Relaxed point defects in Al11O15N (P1)

Each is one defect in a periodic cell, named by the atoms that it adds and removes. Nearby atoms may have rearranged, and its site needn't be the most stable one. Unless it was free, the lattice is the bulk crystal's, which may come from another functional.

Al in place of one O atom (Al45N4O59, charge +3), loosely relaxed in r2SCAN:
108
Lattice="5.4005 -5.6626 -7.8687 5.4472 5.6216 -7.8683 11.1605 -0.0006 0.0033" pbc="T T T"
Al 21.99 -0.038 -15.726
O 11.073 -0.054 -13.94
O 16.649 -0.107 -13.942
O 13.648 -0.095 -13.759
O 19.225 -0.061 -13.757
Al 11.017 -1.469 -12.934
Al 16.626 -1.518 -12.924
O 12.504 1.36 -11.958
O 15.133 -1.559 -11.892
O 9.558 -1.514 -11.883
Al 8.307 -0.02 -11.927
Al 13.906 -0.018 -11.932
O 18.066 1.351 -11.943
O 12.461 -1.564 -11.841
O 18.045 -1.552 -11.827
O 9.539 1.363 -11.815
O 15.131 1.362 -11.814
Al 11.029 1.342 -10.93
Al 16.608 1.345 -10.887
O 8.223 -2.818 -10.008
O 13.81 -2.844 -10.009
N 8.239 -0.18 -10.01
N 13.814 -0.201 -10.028
O 8.265 2.825 -9.979
O 13.836 2.838 -9.998
O 11.029 -2.764 -9.866
O 16.596 -2.779 -9.883
Al 6.878 -1.451 -9.94
Al 9.582 -1.458 -9.937
Al 12.454 -1.458 -9.942
Al 15.19 -1.447 -9.926
O 11.037 -0.159 -9.867
O 16.619 -0.181 -9.873
O 11.054 2.841 -9.855
O 16.636 2.873 -9.862
Al 8.249 -4.338 -8.989
Al 8.26 1.298 -9.006
Al 13.902 1.293 -9.02
Al 13.834 -4.346 -8.943
O 9.767 -4.293 -8.092
O 15.36 -4.28 -8.083
O 6.748 -1.488 -8.05
O 15.393 1.35 -8.068
O 9.748 -1.467 -7.997
O 12.338 -1.49 -8.035
O 15.315 -1.487 -7.988
Al 11.08 -0.092 -7.972
Al 11.085 2.755 -7.955
O 6.779 4.139 -8.037
O 9.757 4.124 -7.981
O 12.358 4.124 -8.025
O 15.334 4.164 -7.98
O 6.769 -4.297 -7.924
O 12.334 -4.304 -7.914
Al 10.958 -2.938 -7.858
Al 16.566 -2.926 -7.859
Al 16.581 -0.046 -7.892
O 9.779 1.339 -7.911
O 12.382 1.335 -7.925
O 6.807 1.352 -7.89
Al 16.58 2.736 -7.884
Al 10.992 5.617 -7.862
Al 8.237 4.188 -6.954
Al 13.822 -1.503 -6.943
Al 8.22 -1.412 -6.93
Al 13.84 4.207 -6.932
O 5.625 -2.929 -6.073
O 11.204 -2.907 -6.075
O 5.725 -0.088 -6.072
O 11.085 0.022 -6.073
O 11.086 2.611 -6.073
O 5.661 2.767 -6.076
Al 6.922 -4.292 -6.005
Al 12.494 -4.306 -5.986
Al 9.69 1.291 -6.006
Al 12.634 1.341 -6.028
Al 6.785 1.375 -5.959
O 8.206 -2.861 -5.94
O 13.785 -2.921 -5.941
O 13.759 -0.082 -5.906
O 8.344 2.62 -5.941
O 13.762 2.761 -5.941
Al 5.615 -1.526 -5.062
Al 11.204 -1.515 -5.048
Al 2.862 -2.917 -4.146
Al 8.463 -2.919 -4.145
O 7.041 1.35 -4.087
O 9.688 1.358 -4.107
O 12.608 1.361 -4.114
Al 2.872 2.744 -4.12
O 4.145 -1.5 -4.014
O 7.067 -1.48 -3.967
O 9.712 -1.471 -4.015
O 12.631 -1.513 -3.958
Al 8.363 -0.067 -3.963
Al 2.869 -0.024 -4.049
O 4.098 1.376 -3.974
Al 8.371 2.77 -4.031
Al 5.54 1.357 -2.986
Al 11.185 1.357 -2.999
Al 1.451 -1.428 -2.066
Al 4.16 -1.424 -2.067
N 2.804 -0.159 -2.147
N 8.395 -0.152 -2.117
Al 7.039 -1.429 -2.05
Al 9.764 -1.427 -2.045
O 5.612 -0.179 -1.995
O 11.184 -0.157 -2.01

Al in place of one O atom (Al45N4O59, charge +5), loosely relaxed in r2SCAN:
108
Lattice="5.4005 -5.6626 -7.8687 5.4472 5.6216 -7.8683 11.1605 -0.0006 0.0033" pbc="T T T"
O 11.057 -0.031 -13.952
O 16.614 -0.052 -13.933
O 19.205 -0.052 -13.756
Al 12.331 1.294 -13.822
O 13.624 -0.129 -13.739
Al 10.997 -1.419 -12.92
Al 16.64 -1.446 -12.908
O 15.129 -1.574 -11.906
O 9.55 -1.505 -11.869
Al 8.297 -0.003 -11.925
Al 13.924 -0.006 -11.925
O 12.495 1.359 -11.933
O 18.065 1.357 -11.94
O 12.44 -1.584 -11.839
O 18.061 -1.549 -11.831
O 9.543 1.36 -11.82
O 15.131 1.381 -11.805
Al 11.018 1.348 -10.916
Al 16.611 1.351 -10.886
O 13.808 -2.853 -10.007
Al 9.603 -1.434 -9.969
Al 18.019 -1.443 -9.973
N 8.235 -0.181 -10.002
N 13.819 -0.203 -10.031
O 8.267 2.811 -9.976
O 13.835 2.845 -9.986
O 8.23 -2.812 -9.94
O 11.043 -2.764 -9.872
O 16.579 -2.788 -9.912
Al 12.455 -1.44 -9.941
Al 15.192 -1.449 -9.923
O 16.623 -0.179 -9.874
O 11.03 -0.148 -9.85
O 16.63 2.878 -9.864
O 11.051 2.849 -9.846
Al 8.251 -4.417 -9.07
Al 8.25 1.29 -8.987
Al 13.91 1.287 -9.016
Al 13.837 -4.32 -8.886
O 15.381 -4.284 -8.072
O 9.707 -4.211 -8.076
O 6.734 -1.545 -8.093
O 15.405 1.34 -8.061
O 9.75 -1.496 -8.014
O 12.336 -1.471 -8.032
O 15.324 -1.481 -7.983
Al 11.058 -0.084 -7.957
Al 11.104 2.781 -7.966
O 9.746 4.131 -7.97
O 12.349 4.139 -8.003
O 6.776 4.15 -8.045
O 15.339 4.167 -7.983
O 12.313 -4.291 -7.908
O 6.843 -4.233 -7.919
Al 11.032 -2.919 -7.884
Al 16.534 -2.926 -7.853
Al 5.452 -0.05 -7.898
O 12.374 1.341 -7.915
O 6.81 1.366 -7.851
Al 16.562 2.748 -7.904
Al 16.592 5.615 -7.866
Al 10.913 -5.642 -7.845
O 9.76 1.345 -7.847
Al 8.235 -2.208 -7.424
Al 8.223 4.178 -6.962
Al 13.826 -1.5 -6.944
Al 13.847 4.225 -6.935
O 5.642 -2.926 -6.075
O 11.192 -2.882 -6.089
O 5.83 -0.088 -6.073
O 11.011 0.052 -6.061
O 11.152 2.699 -6.069
O 5.596 2.839 -6.082
Al 12.478 -4.288 -5.972
O 13.785 -2.925 -5.959
Al 12.7 1.361 -6.049
Al 9.867 1.502 -5.976
O 13.806 2.77 -5.955
O 8.205 -2.933 -5.9
O 13.764 -0.079 -5.915
Al 6.643 1.479 -5.933
O 8.321 2.532 -5.938
Al 5.659 -1.525 -5.066
Al 11.177 -1.502 -5.051
Al 2.873 -2.918 -4.166
Al 8.455 -2.906 -4.116
Al 2.876 -0.043 -4.072
O 7.061 1.308 -4.11
O 9.645 1.309 -4.149
O 12.617 1.372 -4.13
Al 2.884 2.755 -4.149
O 4.168 -1.503 -4.034
O 12.619 -1.517 -3.977
O 7.099 -1.44 -3.952
O 9.665 -1.41 -4.032
O 4.101 1.383 -3.967
Al 8.352 2.782 -4.018
Al 8.354 -0.045 -3.764
Al 5.537 1.354 -2.972
Al 11.199 1.352 -3.008
N 2.806 -0.203 -2.188
Al 1.449 -1.452 -2.088
Al 4.163 -1.449 -2.083
Al 7.031 -1.432 -2
Al 9.766 -1.434 -2.011
O 5.599 -0.165 -1.966
N 8.394 -0.155 -2.002
O 11.188 -0.151 -2.011

Al in place of one O atom (Al45N4O59, charge -1), loosely relaxed in r2SCAN:
108
Lattice="5.4005 -5.6626 -7.8687 5.4472 5.6216 -7.8683 11.1605 -0.0006 0.0033" pbc="T T T"
O 16.667 -0.061 -13.953
O 11.076 -0.052 -13.944
O 13.659 0.008 -13.776
O 19.229 -0.051 -13.747
Al 11.079 -1.487 -12.941
Al 16.639 -1.489 -12.928
O 9.594 -1.514 -11.895
O 15.177 -1.472 -11.872
Al 8.308 -0.009 -11.906
Al 13.901 0.001 -11.936
O 12.483 1.38 -11.945
O 18.055 1.359 -11.937
O 12.503 -1.479 -11.838
O 18.075 -1.531 -11.826
O 9.537 1.374 -11.822
O 15.129 1.379 -11.811
Al 11.013 1.371 -10.905
Al 16.601 1.381 -10.859
O 8.245 -2.829 -10.024
O 13.841 -2.778 -9.987
Al 9.634 -1.46 -9.974
Al 12.499 -1.446 -9.972
N 8.27 -0.191 -10.015
N 13.836 -0.166 -10.029
O 13.814 2.844 -9.967
O 11.097 -2.771 -9.918
O 16.634 -2.745 -9.862
Al 6.897 -1.438 -9.925
Al 15.207 -1.418 -9.935
O 11.083 -0.15 -9.903
O 16.625 -0.165 -9.88
O 8.257 2.803 -9.948
O 11.062 2.871 -9.854
O 16.612 2.894 -9.833
Al 8.273 -4.343 -9.001
Al 13.871 -4.317 -9.007
Al 13.888 1.311 -9.018
Al 8.248 1.091 -8.71
O 9.885 -1.587 -8.173
O 9.81 -4.3 -8.132
O 15.376 -4.264 -8.094
O 6.728 -1.537 -8.068
O 12.404 -1.478 -8.056
O 15.318 -1.464 -7.975
Al 11.132 -0.077 -7.992
O 6.61 1.418 -8.028
O 9.931 1.365 -7.977
O 15.333 1.355 -8.042
O 6.77 4.187 -8.031
O 9.781 4.172 -7.989
O 12.375 4.163 -8.039
O 15.325 4.184 -7.969
O 6.779 -4.293 -7.941
O 12.383 -4.296 -7.935
Al 5.425 -2.896 -7.875
Al 11.035 -2.948 -7.919
Al 5.425 -0.014 -7.869
O 12.432 1.362 -7.935
Al 16.542 2.734 -7.864
Al 11.086 2.765 -7.879
Al 8.356 -1.472 -7.017
Al 8.254 4.28 -6.965
Al 13.832 -1.473 -6.913
Al 13.834 4.207 -6.919
Al 9.177 0.528 -6.269
O 5.598 -2.924 -6.076
O 11.235 -2.898 -6.12
O 5.735 -0.065 -6.061
O 11.195 0.076 -6.121
O 5.659 2.749 -6.07
O 11.263 2.741 -6.077
Al 6.907 -4.273 -5.997
Al 12.504 -4.277 -5.983
O 8.173 -2.93 -5.976
Al 6.927 1.39 -5.965
Al 12.585 1.382 -6.012
O 13.802 -2.908 -5.921
O 13.789 -0.047 -5.891
O 13.838 2.758 -5.934
O 8.306 2.92 -5.909
Al 5.638 -1.504 -5.07
Al 11.028 -1.456 -5.133
Al 8.463 -2.876 -4.179
Al 2.834 -2.906 -4.1
O 12.651 1.382 -4.085
Al 2.897 2.739 -4.126
Al 8.472 2.771 -4.119
O 4.143 -1.501 -4.013
O 7.061 -1.502 -3.966
O 12.587 -1.499 -3.979
Al 2.849 -0.029 -4.048
Al 8.442 0.042 -4.014
O 7.015 1.482 -4.001
O 9.773 -1.585 -3.866
O 4.098 1.363 -3.95
O 9.757 1.484 -3.86
Al 5.563 1.363 -3.002
Al 11.228 1.386 -2.966
Al 1.446 -1.457 -2.062
Al 7.044 -1.421 -2.081
N 2.803 -0.176 -2.141
N 8.391 -0.146 -2.131
Al 4.155 -1.458 -2.05
Al 9.754 -1.42 -2.042
O 5.616 -0.176 -2.01
O 11.201 -0.143 -1.978
Al 5.587 -0.008 -0.017
Al 11.165 0.008 -0.008

Al in place of one O atom (Al45N4O59, charge -3), loosely relaxed in r2SCAN:
108
Lattice="5.4005 -5.6626 -7.8687 5.4472 5.6216 -7.8683 11.1605 -0.0006 0.0033" pbc="T T T"
Al 20.976 -0.045 -14.879
O 16.689 -0.096 -13.981
O 13.717 -0.072 -13.778
O 11.162 0.108 -13.747
O 19.223 0.104 -13.744
Al 10.938 -1.51 -13.065
Al 16.615 -1.519 -12.943
O 18.074 1.339 -11.992
O 12.547 1.368 -11.981
O 12.452 -1.54 -11.861
O 15.15 -1.508 -11.88
Al 8.306 -0.023 -11.931
Al 13.883 -0.003 -11.928
O 9.554 1.35 -11.864
O 15.165 1.336 -11.852
O 9.552 -1.532 -11.834
O 18.055 -1.536 -11.849
Al 11.062 1.352 -10.974
Al 16.635 1.306 -10.937
O 8.368 2.823 -10.108
O 13.744 2.803 -10.135
O 8.228 -2.797 -10.006
O 13.817 -2.811 -9.987
Al 9.614 -1.424 -9.956
Al 12.475 -1.427 -9.97
N 8.236 -0.173 -10.043
N 13.829 -0.142 -10.001
O 16.969 2.692 -9.975
O 11.04 2.863 -9.95
O 11.042 -2.757 -9.882
O 16.621 -2.768 -9.871
Al 6.875 -1.436 -9.947
Al 15.172 -1.442 -9.909
O 11.046 -0.16 -9.905
O 16.625 -0.191 -9.887
Al 15.126 4.435 -9.164
Al 8.322 1.339 -9.072
Al 8.25 -4.352 -9.017
Al 13.886 1.442 -8.985
Al 13.876 -4.432 -8.926
Al 5.809 2.815 -8.186
O 7.101 3.995 -8.152
O 12.1 4.217 -8.187
O 9.777 -4.259 -8.125
O 12.338 -1.486 -8.07
O 6.788 -1.449 -8.064
O 9.806 1.368 -8.118
O 9.743 -1.466 -8.024
O 15.353 -1.454 -7.995
O 6.882 1.288 -7.951
O 15.394 1.278 -7.977
O 9.738 4.17 -8.023
O 12.318 -4.284 -7.938
O 6.916 -4.126 -7.918
O 15.311 -4.068 -7.946
Al 5.507 -2.938 -7.888
Al 10.995 -2.905 -7.911
Al 5.46 -0.044 -7.873
Al 11.01 -0.007 -7.911
O 12.348 1.346 -7.936
Al 10.999 2.733 -7.925
Al 13.543 4.493 -7.21
Al 13.834 -1.472 -6.983
Al 8.251 -1.468 -6.939
Al 15.089 2.871 -6.874
Al 8.303 4.172 -6.931
Al 7.019 -4.263 -6.069
O 5.686 -2.875 -6.091
O 11.207 -2.897 -6.116
O 11.214 -0.052 -6.108
O 5.687 -0.049 -6.087
O 5.682 2.592 -6.115
O 11.262 2.749 -6.115
Al 12.461 -4.23 -5.998
O 8.272 -2.899 -5.952
O 13.779 -2.882 -5.957
Al 7.008 1.31 -6.016
Al 12.464 1.292 -5.96
O 13.781 -0.093 -5.916
O 8.261 -0.031 -5.937
O 8.257 2.737 -5.931
O 13.834 2.423 -5.736
Al 5.648 -1.474 -5.091
Al 11.218 -1.48 -5.075
Al 2.876 -2.897 -4.154
O 9.709 -1.491 -4.22
Al 8.522 -2.873 -4.126
O 4.162 -1.481 -4.078
Al 2.884 -0.018 -4.093
Al 8.574 -0.05 -4.086
O 7.074 1.384 -4.111
Al 8.438 2.733 -4.12
O 7.055 -1.493 -4.024
O 12.681 -1.512 -4.015
O 12.585 1.327 -4.025
O 9.703 1.425 -3.981
Al 2.85 2.691 -4.021
O 4.132 1.378 -3.928
Al 5.63 1.378 -3.051
Al 11.131 1.317 -2.98
Al 7.037 -1.426 -2.174
O 11.15 -0.22 -2.166
N 2.83 -0.145 -2.204
N 8.37 -0.136 -2.235
Al 4.173 -1.424 -2.112
Al 12.577 -1.34 -2.118
O 5.583 -0.14 -2.09
Al 5.496 0.01 -0.061

Al in place of one O atom (Al45N4O59, charge +2, atomic moments summing to 0.4 μB), loosely relaxed in r2SCAN:
108
Lattice="5.4005 -5.6626 -7.8687 5.4472 5.6216 -7.8683 11.1605 -0.0006 0.0033" pbc="T T T"
Al 21.991 -0.044 -15.726
O 11.079 -0.059 -13.939
O 16.655 -0.116 -13.946
Al 17.946 1.31 -13.854
O 13.651 -0.064 -13.772
O 19.229 -0.068 -13.758
Al 11.031 -1.482 -12.935
Al 16.617 -1.532 -12.927
O 12.504 1.38 -11.97
O 9.561 -1.526 -11.889
O 15.132 -1.519 -11.889
Al 8.307 -0.028 -11.927
Al 13.903 0.001 -11.936
O 18.062 1.343 -11.944
O 18.043 -1.563 -11.835
O 12.473 -1.525 -11.839
O 9.542 1.353 -11.817
O 15.125 1.386 -11.828
Al 11.033 1.346 -10.931
Al 16.599 1.352 -10.889
O 8.222 -2.834 -10.014
O 13.811 -2.815 -9.995
N 8.239 -0.199 -10.021
N 13.813 -0.178 -10.03
O 8.265 2.794 -9.959
O 13.836 2.844 -9.995
O 11.041 -2.762 -9.875
O 16.588 -2.772 -9.886
Al 6.866 -1.458 -9.949
Al 9.591 -1.47 -9.941
Al 12.459 -1.44 -9.942
Al 15.187 -1.429 -9.927
O 11.041 -0.151 -9.873
O 16.614 -0.169 -9.882
O 11.059 2.839 -9.852
O 16.63 2.872 -9.859
Al 8.252 -4.35 -8.99
Al 13.838 -4.337 -8.962
Al 13.898 1.304 -9.012
Al 8.257 1.24 -8.948
O 9.779 -4.307 -8.106
O 15.358 -4.285 -8.088
O 6.684 -1.534 -8.094
O 9.803 -1.523 -8.053
O 15.386 1.348 -8.058
O 12.351 -1.483 -8.036
O 15.298 -1.479 -7.988
Al 11.063 -0.099 -7.966
O 6.777 4.141 -8.03
O 9.762 4.126 -7.978
O 12.36 4.121 -8.028
O 15.334 4.16 -7.977
O 6.766 -4.304 -7.936
O 12.344 -4.31 -7.918
Al 10.976 -2.948 -7.874
Al 16.555 -2.923 -7.87
Al 16.589 -0.046 -7.882
O 9.799 1.35 -7.905
O 12.382 1.33 -7.917
O 6.777 1.369 -7.89
Al 11.08 2.744 -7.938
Al 16.584 2.725 -7.863
Al 11.002 5.605 -7.868
Al 8.217 -1.37 -7.033
Al 8.241 4.203 -6.95
Al 13.819 -1.502 -6.937
Al 13.839 4.198 -6.932
O 5.608 -2.935 -6.08
O 11.213 -2.917 -6.083
O 5.723 -0.089 -6.064
O 11.075 0.01 -6.064
O 11.081 2.598 -6.063
O 5.682 2.746 -6.06
Al 6.925 -4.273 -6.018
O 8.191 -2.827 -5.98
Al 9.604 1.224 -5.969
Al 12.608 1.334 -6.017
O 13.787 -2.925 -5.936
O 13.748 -0.087 -5.896
Al 6.848 1.338 -5.926
O 8.354 2.677 -5.932
O 13.758 2.751 -5.943
Al 5.621 -1.53 -5.066
Al 11.2 -1.524 -5.051
Al 8.461 -2.884 -4.18
Al 2.862 -2.931 -4.136
O 12.619 1.351 -4.103
Al 2.871 2.731 -4.125
O 4.144 -1.513 -4.01
O 7.064 -1.477 -3.97
O 9.723 -1.471 -4.015
O 12.63 -1.529 -3.952
Al 2.865 -0.035 -4.044
Al 8.359 -0.006 -3.993
O 4.088 1.363 -3.965
O 7.002 1.429 -4.019
O 9.741 1.443 -4.035
Al 8.379 2.787 -4.027
Al 5.527 1.361 -2.972
Al 11.201 1.365 -2.98
Al 1.451 -1.45 -2.056
Al 4.161 -1.447 -2.059
Al 7.045 -1.426 -2.063
Al 9.761 -1.423 -2.058
N 2.805 -0.179 -2.141
N 8.397 -0.143 -2.131
O 5.609 -0.189 -1.993
O 11.191 -0.162 -2.002

Al in place of one O atom (Al45N4O59, charge +4, atomic moments summing to 0.3 μB), loosely relaxed in r2SCAN:
108
Lattice="5.4005 -5.6626 -7.8687 5.4472 5.6216 -7.8683 11.1605 -0.0006 0.0033" pbc="T T T"
Al 16.386 -0.041 -15.724
O 16.638 -0.084 -13.938
O 11.063 -0.043 -13.942
O 13.638 -0.112 -13.755
O 19.219 -0.056 -13.755
Al 16.631 -1.484 -12.917
Al 11.005 -1.443 -12.925
O 12.5 1.361 -11.955
O 15.128 -1.567 -11.899
O 9.554 -1.507 -11.876
Al 8.304 -0.013 -11.925
Al 13.91 -0.014 -11.931
O 18.069 1.354 -11.941
O 12.451 -1.573 -11.84
O 18.05 -1.547 -11.833
O 9.54 1.362 -11.815
O 15.132 1.367 -11.812
Al 11.026 1.342 -10.926
Al 16.611 1.346 -10.888
O 8.224 -2.821 -10.01
O 13.806 -2.85 -10.009
Al 6.871 -1.455 -9.966
Al 9.586 -1.457 -9.954
N 8.236 -0.183 -9.999
N 13.814 -0.205 -10.03
O 8.266 2.823 -9.978
O 13.837 2.839 -9.994
O 11.031 -2.765 -9.868
O 16.587 -2.786 -9.896
Al 12.45 -1.454 -9.939
Al 15.19 -1.45 -9.925
O 11.031 -0.156 -9.858
O 16.62 -0.182 -9.875
O 11.057 2.84 -9.851
O 16.633 2.873 -9.863
Al 8.247 -4.353 -9.004
Al 8.257 1.3 -9.001
Al 13.906 1.287 -9.021
Al 13.832 -4.336 -8.918
O 9.76 -4.284 -8.097
O 15.361 -4.283 -8.074
O 6.738 -1.517 -8.08
O 15.398 1.346 -8.065
O 9.744 -1.478 -8.001
O 12.332 -1.486 -8.032
O 15.319 -1.486 -7.985
Al 11.078 -0.088 -7.967
Al 11.096 2.764 -7.963
O 6.776 4.137 -8.039
O 9.755 4.12 -7.977
O 12.357 4.127 -8.017
O 15.336 4.165 -7.983
Al 16.543 -5.661 -7.862
O 6.774 -4.296 -7.927
O 12.328 -4.298 -7.91
Al 10.977 -2.944 -7.864
Al 16.551 -2.937 -7.86
Al 16.588 -0.047 -7.901
O 9.77 1.337 -7.881
O 12.381 1.337 -7.921
O 6.813 1.352 -7.869
Al 16.571 2.744 -7.897
Al 8.206 -1.62 -7.075
Al 8.233 4.184 -6.963
Al 13.821 -1.505 -6.942
Al 13.844 4.215 -6.931
O 5.645 -2.92 -6.078
O 11.199 -2.895 -6.077
O 5.793 -0.096 -6.079
O 11.053 0.035 -6.068
O 11.113 2.649 -6.071
O 5.623 2.803 -6.08
Al 6.907 -4.312 -5.997
Al 12.489 -4.299 -5.981
Al 9.785 1.402 -5.991
Al 12.668 1.35 -6.038
O 8.218 -2.899 -5.932
O 13.786 -2.924 -5.944
O 13.762 -0.082 -5.91
Al 6.709 1.438 -5.947
O 8.329 2.579 -5.94
O 13.783 2.765 -5.945
Al 5.627 -1.526 -5.056
Al 11.199 -1.508 -5.047
Al 2.866 -2.916 -4.151
Al 8.461 -2.919 -4.131
Al 2.871 -0.03 -4.053
O 7.051 1.328 -4.102
O 9.668 1.335 -4.125
O 12.611 1.363 -4.126
Al 2.88 2.745 -4.128
O 4.153 -1.5 -4.019
O 7.086 -1.466 -3.968
O 12.628 -1.512 -3.962
O 9.69 -1.444 -4.028
O 4.106 1.373 -3.983
Al 8.361 2.776 -4.023
Al 8.36 -0.058 -3.865
Al 5.534 1.351 -2.974
Al 11.195 1.352 -3.003
N 2.805 -0.165 -2.156
Al 1.453 -1.432 -2.073
Al 4.159 -1.429 -2.07
N 8.395 -0.155 -2.066
Al 7.037 -1.435 -2.031
Al 9.766 -1.43 -2.03
O 5.612 -0.183 -1.989
O 11.183 -0.158 -2.014

Al in place of one O atom (Al45N4O59, charge -2, atomic moments summing to 0.4 μB), loosely relaxed in r2SCAN:
108
Lattice="5.4005 -5.6626 -7.8687 5.4472 5.6216 -7.8683 11.1605 -0.0006 0.0033" pbc="T T T"
Al 20.906 0.109 -14.88
O 16.763 -0.122 -13.997
O 13.694 -0.076 -13.778
O 11.108 0.04 -13.776
O 19.308 0.099 -13.748
Al 11.024 -1.518 -12.971
Al 16.631 -1.531 -12.939
O 18.086 1.326 -12.002
O 12.531 1.351 -11.989
O 9.566 -1.53 -11.867
O 15.157 -1.513 -11.897
O 18.075 -1.528 -11.853
Al 8.315 -0.017 -11.912
Al 13.893 -0.005 -11.937
O 9.56 1.35 -11.862
O 15.167 1.332 -11.859
O 12.466 -1.545 -11.849
Al 11.057 1.353 -10.962
Al 16.641 1.313 -10.944
O 8.368 2.822 -10.101
O 13.752 2.789 -10.114
O 8.236 -2.794 -10.002
O 13.814 -2.809 -10.009
Al 12.474 -1.435 -9.959
N 8.246 -0.174 -10.035
N 13.828 -0.165 -10.026
O 16.967 2.699 -9.975
O 11.04 -2.759 -9.881
O 16.626 -2.76 -9.879
Al 6.881 -1.43 -9.945
Al 9.619 -1.43 -9.949
Al 15.184 -1.442 -9.921
O 11.048 -0.167 -9.905
O 16.629 -0.183 -9.89
O 11.041 2.859 -9.946
Al 8.319 1.34 -9.061
Al 15.169 4.474 -9.124
Al 8.247 -4.355 -9.007
Al 13.85 -4.383 -8.972
Al 13.852 1.381 -9.029
Al 5.823 2.843 -8.187
O 7.1 4.021 -8.152
O 12.112 4.202 -8.2
O 9.779 -4.268 -8.115
O 12.344 -1.492 -8.068
O 6.786 -1.442 -8.058
O 9.804 1.365 -8.111
O 15.272 -4.002 -7.973
O 9.745 -1.47 -8.015
O 15.354 -1.439 -8.003
O 15.342 1.261 -7.993
O 9.747 4.168 -8.016
O 12.328 -4.285 -7.943
O 6.895 -4.133 -7.919
Al 5.513 -2.913 -7.897
Al 10.99 -2.909 -7.9
Al 5.45 -0.036 -7.88
Al 11.005 -0.013 -7.903
O 6.859 1.306 -7.94
O 12.352 1.338 -7.941
Al 11 2.726 -7.928
Al 13.514 4.484 -7.189
Al 13.839 -1.469 -6.98
Al 8.252 -1.467 -6.93
Al 15.04 2.769 -6.933
Al 8.308 4.173 -6.939
Al 6.997 -4.276 -6.07
O 5.666 -2.889 -6.091
O 11.216 -2.908 -6.11
O 11.215 -0.056 -6.104
O 5.667 -0.034 -6.086
O 5.614 2.665 -6.13
O 11.268 2.742 -6.117
Al 12.483 -4.225 -6.002
O 8.254 -2.906 -5.951
O 13.791 -2.885 -5.955
Al 6.983 1.315 -6.007
Al 12.462 1.286 -5.953
O 13.784 -0.087 -5.915
O 8.243 -0.028 -5.93
O 8.217 2.742 -5.931
O 13.838 2.439 -5.729
Al 5.651 -1.475 -5.094
Al 11.221 -1.485 -5.072
O 9.709 -1.497 -4.22
Al 2.885 -2.893 -4.149
Al 8.524 -2.878 -4.127
O 4.167 -1.48 -4.075
Al 8.578 -0.062 -4.081
Al 2.893 -0.02 -4.093
O 7.06 1.391 -4.107
Al 8.448 2.724 -4.125
O 7.06 -1.496 -4.018
O 12.686 -1.514 -4.015
O 12.589 1.332 -4.027
O 9.701 1.416 -3.978
Al 2.853 2.685 -4.01
O 4.134 1.381 -3.932
Al 11.137 1.318 -2.982
Al 5.62 1.369 -3.04
Al 7.045 -1.44 -2.172
O 11.157 -0.212 -2.153
N 2.838 -0.142 -2.204
N 8.383 -0.148 -2.208
Al 4.177 -1.426 -2.111
Al 12.586 -1.334 -2.124
O 5.591 -0.144 -2.082
Al 5.507 0.004 -0.076

Al in place of one N atom (Al45N3O60, charge +2), loosely relaxed in r2SCAN:
108
Lattice="5.4005 -5.6626 -7.8687 5.4472 5.6216 -7.8683 11.1605 -0.0006 0.0033" pbc="T T T"
O 11.095 -0.068 -13.972
O 16.314 -0.315 -13.889
O 19.346 -0.124 -13.854
O 13.647 -0.07 -13.785
Al 16.605 1.344 -13.395
Al 11.06 -1.511 -12.977
Al 16.615 -1.684 -12.909
Al 13.861 -0.089 -11.966
Al 19.428 -0.038 -12.004
O 12.522 1.362 -11.967
O 15.269 1.356 -11.968
O 17.91 1.353 -12.044
O 15.16 -1.576 -11.877
O 9.59 -1.514 -11.925
O 12.484 -1.538 -11.864
O 18.081 -1.549 -11.886
O 9.493 1.368 -11.903
Al 10.99 1.349 -10.96
Al 16.622 1.331 -10.748
O 8.254 -2.803 -10.05
O 13.848 -2.779 -10.101
N 8.225 -0.158 -10.104
N 13.857 -0.17 -10.071
O 8.247 2.82 -10.083
O 13.876 2.84 -10.061
Al 6.914 -1.456 -9.979
Al 15.2 -1.466 -9.959
Al 9.613 -1.419 -9.99
Al 12.474 -1.45 -9.962
O 11.063 -2.764 -9.862
O 16.656 -2.783 -9.89
O 11.055 -0.166 -9.934
O 16.642 -0.217 -9.882
O 11.076 2.881 -9.941
O 16.664 2.897 -9.89
Al 13.974 -4.514 -9.452
Al 8.286 -4.337 -9.052
Al 8.305 1.304 -9.056
Al 13.879 1.297 -9.035
O 9.817 1.368 -8.163
O 15.421 1.362 -8.17
O 9.758 -4.278 -8.11
O 15.464 -4.291 -8.05
O 6.796 -1.495 -8.079
O 12.333 -1.484 -8.058
O 9.719 -1.44 -8.072
O 6.814 4.146 -8.077
O 9.757 4.134 -8.064
O 12.376 4.148 -8.088
O 15.351 4.164 -8.063
O 6.828 -4.298 -7.959
O 15.346 -1.48 -8.033
O 6.819 1.351 -7.978
O 12.405 1.355 -7.993
Al 5.495 -2.895 -7.902
Al 10.951 -2.873 -7.853
Al 10.993 -0.01 -7.925
Al 16.604 -0.038 -7.903
Al 5.459 2.725 -7.899
Al 11.012 2.713 -7.924
Al 5.538 5.589 -7.9
Al 11.003 5.599 -7.852
O 11.974 -4.269 -7.216
Al 13.788 -4.337 -7.079
Al 8.261 -1.479 -6.979
Al 13.831 -1.388 -7.015
Al 13.851 4.116 -7.012
Al 8.29 4.165 -6.954
O 5.657 -2.915 -6.103
O 13.911 -2.862 -6.061
O 5.685 -0.042 -6.114
O 11.243 0.047 -6.125
Al 12.568 1.352 -6.058
O 5.684 2.722 -6.114
O 11.254 2.658 -6.135
Al 6.934 -4.3 -6.024
O 8.205 -2.908 -5.954
O 10.833 -2.63 -6.025
O 8.262 -0.046 -5.957
Al 6.968 1.344 -6.044
O 13.85 2.716 -5.985
O 13.835 -0.022 -5.938
O 8.27 2.716 -5.95
Al 5.637 -1.478 -5.113
Al 11.196 -1.289 -5.043
Al 8.442 -2.899 -4.17
Al 13.986 -2.898 -4.228
Al 8.452 -0.069 -4.168
Al 2.935 2.736 -4.18
O 4.166 -1.491 -4.062
Al 2.939 0.005 -4.106
O 7.111 1.328 -4.062
O 12.668 1.376 -4.121
Al 8.457 2.736 -4.148
O 7.094 -1.468 -3.979
O 9.722 -1.451 -3.993
O 12.65 -1.504 -4.022
O 4.162 1.39 -3.973
O 9.665 1.307 -3.797
Al 5.619 1.386 -3.008
Al 11.258 1.369 -3.024
N 2.836 -0.158 -2.204
Al 1.496 -1.43 -2.112
Al 4.193 -1.436 -2.116
Al 7.051 -1.432 -2.102
Al 9.788 -1.441 -2.109
O 11.203 -0.153 -2.029
O 5.69 -0.138 -2.005
